Relaxed structures: Fm-3m SrCl2(111) on F-43m ZnTe(110)

5 cells of SrCl2(111) on 4 of ZnTe(110), with [1-21] along [1-10]; the film is strained by +0.9% and −1.1% in the plane and +0.3% along its normal. The learned potential PET-MAD placed the film on the substrate, for up to three pairs of terminations. DFT then relaxed up to 6 Å on each side of the interface, with the rest of the substrate held and the rest of the film rigid, and the same atoms of each slab alone.

The interface (50 Cl, 25 Sr, 36 Te and 36 Zn atoms), relaxed in r2SCAN+rVV10:
147
Lattice="-8.606 0 0 -4.303 -12.1707 0 0 0 51.2" pbc="T T F"
Te -10.761 -7.771 6.625
Te -6.458 -7.771 6.625
Te -6.458 -1.685 6.625
Te -2.155 -1.685 6.625
Zn -8.611 -6.551 7.353
Zn -4.308 -6.551 7.353
Zn -8.611 -0.466 7.353
Zn -4.308 -0.466 7.353
Zn -10.759 -9.112 8.886
Zn -6.456 -9.112 8.886
Zn -6.456 -3.026 8.886
Zn -2.153 -3.026 8.886
Te -8.609 -10.642 8.99
Te -4.306 -10.642 8.99
Te -8.609 -4.557 8.99
Te -4.306 -4.557 8.99
Te -10.757 -7.623 11.094
Te -6.454 -7.623 11.094
Zn -8.605 -6.096 11.137
Zn -4.302 -6.096 11.137
Te -6.454 -1.538 11.094
Te -2.151 -1.538 11.094
Zn -8.605 -0.011 11.137
Zn -4.302 -0.011 11.137
Te -8.606 -10.649 13.26
Te -4.303 -10.649 13.26
Zn -10.758 -9.128 13.26
Zn -6.455 -9.128 13.26
Te -8.606 -4.564 13.26
Te -4.303 -4.564 13.26
Zn -6.455 -3.043 13.26
Zn -2.151 -3.043 13.26
Te -10.758 -7.607 15.411
Te -6.455 -7.607 15.411
Zn -8.606 -6.085 15.411
Zn -4.303 -6.085 15.411
Te -6.455 -1.521 15.411
Te -2.151 -1.521 15.411
Zn -4.303 0 15.411
Zn 0 0 15.411
Te -8.606 -10.649 17.563
Te -4.303 -10.649 17.563
Zn -10.758 -9.128 17.563
Zn -6.455 -9.128 17.563
Te -8.606 -4.564 17.563
Te -4.303 -4.564 17.563
Zn -6.455 -3.043 17.563
Zn -2.151 -3.043 17.563
Zn -12.902 -12.153 19.733
Te -10.753 -7.616 19.718
Te -6.456 -7.625 19.729
Zn -8.603 -6.093 19.706
Zn -4.303 -6.116 19.673
Te -6.46 -1.534 19.714
Te -2.143 -1.518 19.71
Zn -4.307 -0.026 19.683
Te -8.619 -10.654 21.807
Te -8.621 -4.556 21.846
Te -4.293 -4.583 21.817
Te -4.281 -10.639 21.907
Zn -6.469 -9.171 21.88
Zn -10.733 -9.101 21.897
Zn -6.451 -3.065 21.864
Zn -2.165 -3.022 21.873
Zn -4.276 -6.542 23.486
Zn -8.588 -0.345 23.739
Zn -8.587 -6.245 23.812
Zn -4.306 -0.129 23.819
Te -6.463 -7.741 24.098
Te -6.403 -1.676 24.051
Te -2.175 -1.639 24.075
Te -10.713 -7.748 24.165
Cl -8.632 -10.731 25.725
Cl -8.512 -5.046 25.978
Cl -12.846 -12.052 26.325
Cl -4.173 -2.959 26.727
Cl -4.117 -7.541 27.146
Sr -11.158 -9.953 27.3
Sr -6.993 -2.613 27.334
Sr -2.536 -5.177 27.426
Sr -2.761 -0.455 27.4
Sr -6.924 -7.549 27.472
Cl -9.637 -7.647 28.332
Cl -6.011 -10.101 28.419
Cl -1.13 -2.742 28.368
Cl -5.607 -0.23 28.411
Cl -5.974 -5.084 28.486
Cl -11.44 -9.981 30.287
Cl -2.789 -5.191 30.322
Cl -2.792 -0.389 30.415
Cl -7.062 -7.602 30.513
Cl -7.079 -2.66 30.453
Sr -5.654 -10.034 31.404
Sr -9.957 -7.6 31.404
Sr -5.654 -5.166 31.404
Sr -1.351 -2.732 31.404
Sr -5.654 -0.298 31.404
Cl -8.515 -10.035 32.415
Cl -4.212 -7.601 32.415
Cl -8.515 -5.167 32.415
Cl -4.212 -2.732 32.415
Cl -8.515 -0.298 32.415
Cl -5.663 -10.035 34.424
Cl -9.966 -7.601 34.424
Cl -5.664 -5.167 34.424
Cl -1.361 -2.733 34.424
Cl -5.663 -0.298 34.424
Sr -8.523 -10.034 35.435
Sr -4.22 -7.6 35.435
Sr -8.523 -5.166 35.435
Sr -4.22 -2.732 35.435
Sr -8.523 -0.298 35.435
Cl -11.384 -10.035 36.445
Cl -7.081 -7.601 36.445
Cl -2.778 -5.167 36.445
Cl -7.081 -2.732 36.445
Cl -2.778 -0.298 36.445
Cl -8.532 -10.035 38.455
Cl -4.229 -7.601 38.455
Cl -8.532 -5.167 38.455
Cl -4.229 -2.733 38.455
Cl -8.532 -0.298 38.455
Sr -11.392 -10.034 39.465
Sr -7.089 -7.6 39.465
Sr -2.786 -5.166 39.465
Sr -7.089 -2.732 39.465
Sr -2.786 -0.298 39.465
Cl -5.654 -10.035 40.468
Cl -9.957 -7.601 40.468
Cl -5.654 -5.167 40.468
Cl -1.351 -2.733 40.468
Cl -5.654 -0.299 40.468
Cl -11.424 -10.036 42.464
Cl -7.121 -7.601 42.464
Cl -2.818 -5.167 42.464
Cl -7.121 -2.733 42.464
Cl -2.818 -0.299 42.464
Sr -5.682 -10.037 43.466
Sr -9.985 -7.603 43.466
Sr -5.682 -5.169 43.466
Sr -1.379 -2.735 43.466
Sr -5.682 -0.301 43.466
Cl -8.551 -10.032 44.574
Cl -4.248 -7.598 44.574
Cl -8.551 -5.164 44.574
Cl -4.248 -2.73 44.574
Cl -8.551 -0.296 44.574

The strained slab of Fm-3m SrCl2(111) alone (50 Cl and 25 Sr atoms), relaxed in r2SCAN+rVV10:
75
Lattice="-8.606 0 0 -4.303 -12.1707 0 0 0 32" pbc="T T F"
Cl -8.486 -10.064 6.863
Cl -4.182 -7.626 6.87
Cl -8.481 -5.193 6.864
Cl -4.178 -2.756 6.863
Cl -8.482 -0.326 6.863
Sr -11.361 -10.065 7.967
Sr -7.056 -7.623 7.971
Sr -2.753 -5.191 7.969
Sr -7.061 -2.757 7.97
Sr -2.759 -0.322 7.969
Cl -5.61 -10.062 8.97
Cl -9.918 -7.627 8.971
Cl -5.61 -5.188 8.971
Cl -1.312 -2.754 8.972
Cl -5.615 -0.325 8.973
Cl -11.39 -10.059 10.963
Cl -7.085 -7.625 10.964
Cl -2.785 -5.19 10.967
Cl -7.087 -2.757 10.967
Cl -2.784 -0.322 10.966
Sr -5.65 -10.059 11.968
Sr -9.953 -7.625 11.968
Sr -5.65 -5.191 11.968
Sr -1.347 -2.756 11.968
Sr -5.65 -0.322 11.968
Cl -8.51 -10.059 12.978
Cl -4.207 -7.625 12.978
Cl -8.51 -5.191 12.978
Cl -4.207 -2.757 12.978
Cl -8.51 -0.323 12.978
Cl -5.659 -10.059 14.988
Cl -9.962 -7.625 14.988
Cl -5.659 -5.191 14.988
Cl -1.356 -2.757 14.988
Cl -5.659 -0.323 14.988
Sr -8.518 -10.059 15.999
Sr -4.215 -7.625 15.999
Sr -8.518 -5.191 15.999
Sr -4.215 -2.756 15.999
Sr -8.518 -0.322 15.999
Cl -11.379 -10.059 17.009
Cl -7.076 -7.625 17.009
Cl -2.773 -5.191 17.009
Cl -7.076 -2.757 17.009
Cl -2.773 -0.323 17.009
Cl -8.527 -10.059 19.018
Cl -4.224 -7.625 19.018
Cl -8.527 -5.191 19.018
Cl -4.224 -2.757 19.018
Cl -8.527 -0.323 19.018
Sr -11.387 -10.059 20.029
Sr -7.084 -7.625 20.029
Sr -2.781 -5.191 20.029
Sr -7.084 -2.756 20.029
Sr -2.781 -0.322 20.029
Cl -5.649 -10.06 21.032
Cl -9.952 -7.626 21.032
Cl -5.649 -5.191 21.032
Cl -1.346 -2.757 21.032
Cl -5.649 -0.323 21.032
Cl -11.419 -10.06 23.028
Cl -7.116 -7.626 23.028
Cl -2.813 -5.192 23.028
Cl -7.116 -2.758 23.028
Cl -2.813 -0.324 23.028
Sr -5.677 -10.062 24.03
Sr -9.98 -7.628 24.03
Sr -5.677 -5.194 24.03
Sr -1.374 -2.759 24.03
Sr -5.677 -0.325 24.03
Cl -8.546 -10.057 25.137
Cl -4.243 -7.623 25.137
Cl -8.546 -5.188 25.137
Cl -4.243 -2.754 25.137
Cl -8.546 -0.32 25.137
